Relaxed structures: Fm-3m NaF(100) on P63/mmc LiO(0001)

5 cells of NaF(100) on 6 of LiO(0001), with [011] along [2-1-10]; the film is strained by +0.2% and −3.5% in the plane and +0.8% along its normal. The learned potential PET-MAD placed the film on the substrate, for up to three pairs of terminations. DFT then relaxed up to 6 Å on each side of the interface, with the rest of the substrate held and the rest of the film rigid, and the same atoms of each slab alone.

The interface (40 F, 60 Li, 40 Na and 60 O atoms), relaxed in r2SCAN+rVV10:
200
Lattice="-1.5502 2.6851 0 -13.952 -8.0552 0 0 0 50.4" pbc="T T F"
Li -10.882 -2.706 7.25
Li -6.231 -0.021 7.25
Li -1.581 2.664 7.25
O -13.994 -6.294 7.824
O -9.343 -3.608 7.824
O -4.692 -0.923 7.824
O -12.334 -3.545 7.98
O -7.683 -0.86 7.98
O -3.033 1.825 7.98
Li -12.307 -7.104 8.51
Li -7.657 -4.419 8.51
Li -3.006 -1.733 8.51
Li -10.934 -4.525 8.732
Li -6.284 -1.84 8.732
Li -1.633 0.845 8.732
O -13.978 -6.279 9.351
O -9.327 -3.594 9.351
O -4.676 -0.909 9.351
O -12.385 -3.571 9.506
O -7.734 -0.886 9.506
O -3.083 1.799 9.506
Li -15.493 -5.366 10.524
Li -12.415 -5.377 10.54
Li -10.842 -2.681 10.524
Li -7.764 -2.692 10.54
Li -6.192 0.004 10.524
Li -3.114 -0.007 10.54
O -12.402 -7.16 11.644
O -10.852 -4.475 11.644
O -7.751 -4.475 11.644
O -6.201 -1.79 11.644
O -3.101 -1.79 11.644
O -1.55 0.895 11.644
Li -13.952 -6.265 12.414
Li -10.852 -6.265 12.414
Li -9.301 -3.58 12.414
Li -6.201 -3.58 12.414
Li -4.651 -0.895 12.414
Li -1.55 -0.895 12.414
O -12.402 -7.16 13.184
O -10.852 -4.475 13.184
O -7.751 -4.475 13.184
O -6.201 -1.79 13.184
O -3.101 -1.79 13.184
O -1.55 0.895 13.184
Li -12.402 -5.37 14.305
Li -9.301 -5.37 14.305
Li -7.751 -2.685 14.305
Li -4.651 -2.685 14.305
Li -3.101 0 14.305
Li 0 0 14.305
O -13.952 -6.265 15.426
O -10.852 -6.265 15.426
O -9.301 -3.58 15.426
O -6.201 -3.58 15.426
O -4.651 -0.895 15.426
O -1.55 -0.895 15.426
Li -12.402 -7.16 16.195
Li -10.852 -4.475 16.195
Li -7.751 -4.475 16.195
Li -6.201 -1.79 16.195
Li -3.101 -1.79 16.195
Li -1.55 0.895 16.195
O -13.952 -6.265 16.965
O -10.852 -6.265 16.965
O -9.301 -3.58 16.965
O -6.201 -3.58 16.965
O -4.651 -0.895 16.965
O -1.55 -0.895 16.965
Li -12.402 -5.37 18.086
Li -9.301 -5.37 18.086
Li -7.751 -2.685 18.086
Li -4.651 -2.685 18.086
Li -3.101 0 18.086
Li 0 0 18.086
O -12.402 -7.16 19.207
O -10.852 -4.475 19.207
O -7.751 -4.475 19.207
O -6.201 -1.79 19.207
O -3.101 -1.79 19.207
O -1.55 0.895 19.207
Li -13.952 -6.265 19.977
Li -10.852 -6.265 19.977
Li -9.301 -3.58 19.977
Li -6.201 -3.58 19.977
Li -4.651 -0.895 19.977
Li -1.55 -0.895 19.977
O -13.952 -4.475 20.734
O -10.857 -4.478 20.743
O -9.3 -1.789 20.739
O -6.201 -1.79 20.739
O -3.1 -1.79 20.731
O -1.553 0.893 20.73
Li -3.118 -0.009 21.836
Li -0.015 -0.009 21.794
Li -12.39 -5.363 21.884
Li -9.331 -5.387 21.896
Li -7.73 -2.673 21.873
Li -4.651 -2.685 21.869
O -13.971 -6.277 22.874
O -4.609 -0.872 22.94
O -1.558 -0.9 22.948
O -9.306 -3.584 22.973
O -12.451 -3.61 23.122
O -7.745 -0.893 23.062
Li -12.512 -7.224 23.649
Li -9.364 -1.827 23.687
Li -4.699 0.866 23.692
Li -1.508 0.92 23.679
Li -6.063 -1.71 23.912
Li -10.809 -4.45 24.017
O -13.982 -6.282 24.396
O -9.249 -3.55 24.499
O -4.531 -0.826 24.468
O -3.093 1.794 24.465
O -10.984 -6.34 24.647
O -6.227 -3.595 24.584
Li -7.763 -2.692 25.21
Li -2.991 0.063 25.185
Li -12.594 -5.48 25.262
Na -0.089 -0.05 26.407
Na -8.595 -4.959 26.802
F -13.316 -5.895 26.923
F -2.4 0.407 26.887
Na -5.636 -3.251 27.031
F -7.876 -2.753 26.986
F -10.669 -4.367 27.182
Na -3.024 -1.742 27.199
F -5.096 -1.149 27.246
Na -11.177 -6.451 27.252
Na -13.485 -5.991 29.312
Na -7.892 -2.763 29.325
F -0.119 -0.065 29.251
Na -2.259 0.49 29.288
F -11.297 -6.518 29.424
F -8.488 -4.897 29.357
Na -10.635 -4.346 29.426
F -5.722 -3.3 29.373
F -2.893 -1.666 29.404
Na -5.1 -1.151 29.456
Na -0.124 -0.067 31.643
Na -11.296 -6.517 31.685
F -13.468 -5.981 31.656
Na -8.488 -4.897 31.673
F -10.665 -4.363 31.692
Na -5.716 -3.296 31.678
F -7.876 -2.753 31.673
Na -2.897 -1.669 31.681
F -5.082 -1.14 31.698
F -2.281 0.478 31.65
F -11.285 -6.511 33.978
Na -13.456 -5.973 33.978
F -8.495 -4.899 33.978
Na -10.665 -4.362 33.978
F -5.705 -3.288 33.978
Na -7.875 -2.751 33.978
F -2.914 -1.677 33.978
Na -5.084 -1.14 33.978
F -0.124 -0.066 33.978
Na -2.294 0.471 33.978
Na -11.285 -6.511 36.268
F -13.456 -5.973 36.268
Na -8.495 -4.899 36.268
F -10.665 -4.362 36.268
Na -5.705 -3.288 36.268
F -7.875 -2.751 36.268
Na -2.914 -1.677 36.268
F -5.084 -1.14 36.268
Na -0.124 -0.066 36.268
F -2.294 0.471 36.268
F -11.285 -6.511 38.558
Na -13.456 -5.973 38.558
F -8.495 -4.899 38.558
Na -10.665 -4.362 38.558
F -5.705 -3.288 38.558
Na -7.875 -2.751 38.558
F -2.914 -1.677 38.558
Na -5.084 -1.14 38.558
F -0.124 -0.066 38.558
Na -2.294 0.471 38.558
Na -11.28 -6.507 40.865
F -13.449 -5.969 40.857
Na -8.489 -4.896 40.865
F -10.659 -4.358 40.857
Na -5.699 -3.285 40.865
F -7.868 -2.747 40.857
Na -2.909 -1.674 40.865
F -5.078 -1.136 40.857
Na -0.118 -0.063 40.865
F -2.288 0.475 40.857
Na -13.455 -5.974 43.15
Na -10.665 -4.364 43.15
Na -7.874 -2.752 43.15
Na -5.084 -1.141 43.15
Na -2.293 0.47 43.15
F -11.284 -6.511 43.189
F -8.494 -4.899 43.189
F -5.703 -3.288 43.189
F -2.913 -1.677 43.189
F -0.122 -0.066 43.189

The strained slab of Fm-3m NaF(100) alone (40 F and 40 Na atoms), relaxed in r2SCAN+rVV10:
80
Lattice="-1.5502 2.6851 0 -13.952 -8.0552 0 0 0 30.24" pbc="T T F"
Na -11.288 -6.514 7.082
F -13.458 -5.977 7.066
Na -8.496 -4.904 7.082
F -10.667 -4.366 7.065
Na -5.705 -3.293 7.079
F -7.876 -2.756 7.065
Na -2.915 -1.682 7.081
F -5.086 -1.144 7.063
Na -0.126 -0.07 7.082
F -2.296 0.467 7.065
F -11.288 -6.513 9.379
Na -13.458 -5.976 9.375
F -8.498 -4.901 9.379
Na -10.667 -4.364 9.376
F -5.707 -3.29 9.377
Na -7.878 -2.754 9.374
F -2.917 -1.679 9.378
Na -5.088 -1.142 9.373
F -0.126 -0.068 9.379
Na -2.296 0.469 9.375
Na -11.289 -6.51 11.68
F -13.458 -5.974 11.68
Na -8.497 -4.9 11.681
F -10.668 -4.362 11.681
Na -5.707 -3.289 11.679
F -7.877 -2.751 11.68
Na -2.917 -1.678 11.681
F -5.086 -1.141 11.68
Na -0.127 -0.067 11.681
F -2.296 0.47 11.681
F -11.287 -6.511 13.982
Na -13.457 -5.974 13.982
F -8.496 -4.9 13.982
Na -10.667 -4.363 13.982
F -5.706 -3.289 13.982
Na -7.876 -2.752 13.982
F -2.916 -1.678 13.982
Na -5.086 -1.141 13.982
F -0.125 -0.067 13.982
Na -2.296 0.47 13.982
Na -11.287 -6.511 16.273
F -13.457 -5.974 16.273
Na -8.496 -4.9 16.273
F -10.667 -4.363 16.273
Na -5.706 -3.289 16.273
F -7.876 -2.752 16.273
Na -2.916 -1.678 16.273
F -5.086 -1.141 16.273
Na -0.125 -0.067 16.273
F -2.296 0.47 16.273
F -11.287 -6.511 18.563
Na -13.457 -5.974 18.563
F -8.496 -4.9 18.563
Na -10.667 -4.363 18.563
F -5.706 -3.289 18.563
Na -7.876 -2.752 18.563
F -2.916 -1.678 18.563
Na -5.086 -1.141 18.563
F -0.125 -0.067 18.563
Na -2.296 0.47 18.563
Na -11.281 -6.507 20.869
F -13.451 -5.97 20.862
Na -8.491 -4.896 20.869
F -10.66 -4.359 20.862
Na -5.701 -3.285 20.869
F -7.87 -2.748 20.862
Na -2.91 -1.674 20.869
F -5.08 -1.137 20.862
Na -0.12 -0.063 20.869
F -2.289 0.475 20.862
F -11.286 -6.511 23.193
Na -13.457 -5.975 23.154
F -8.495 -4.9 23.193
Na -10.666 -4.364 23.154
F -5.705 -3.289 23.193
Na -7.876 -2.753 23.154
F -2.914 -1.678 23.193
Na -5.085 -1.142 23.154
F -0.124 -0.067 23.193
Na -2.295 0.469 23.154
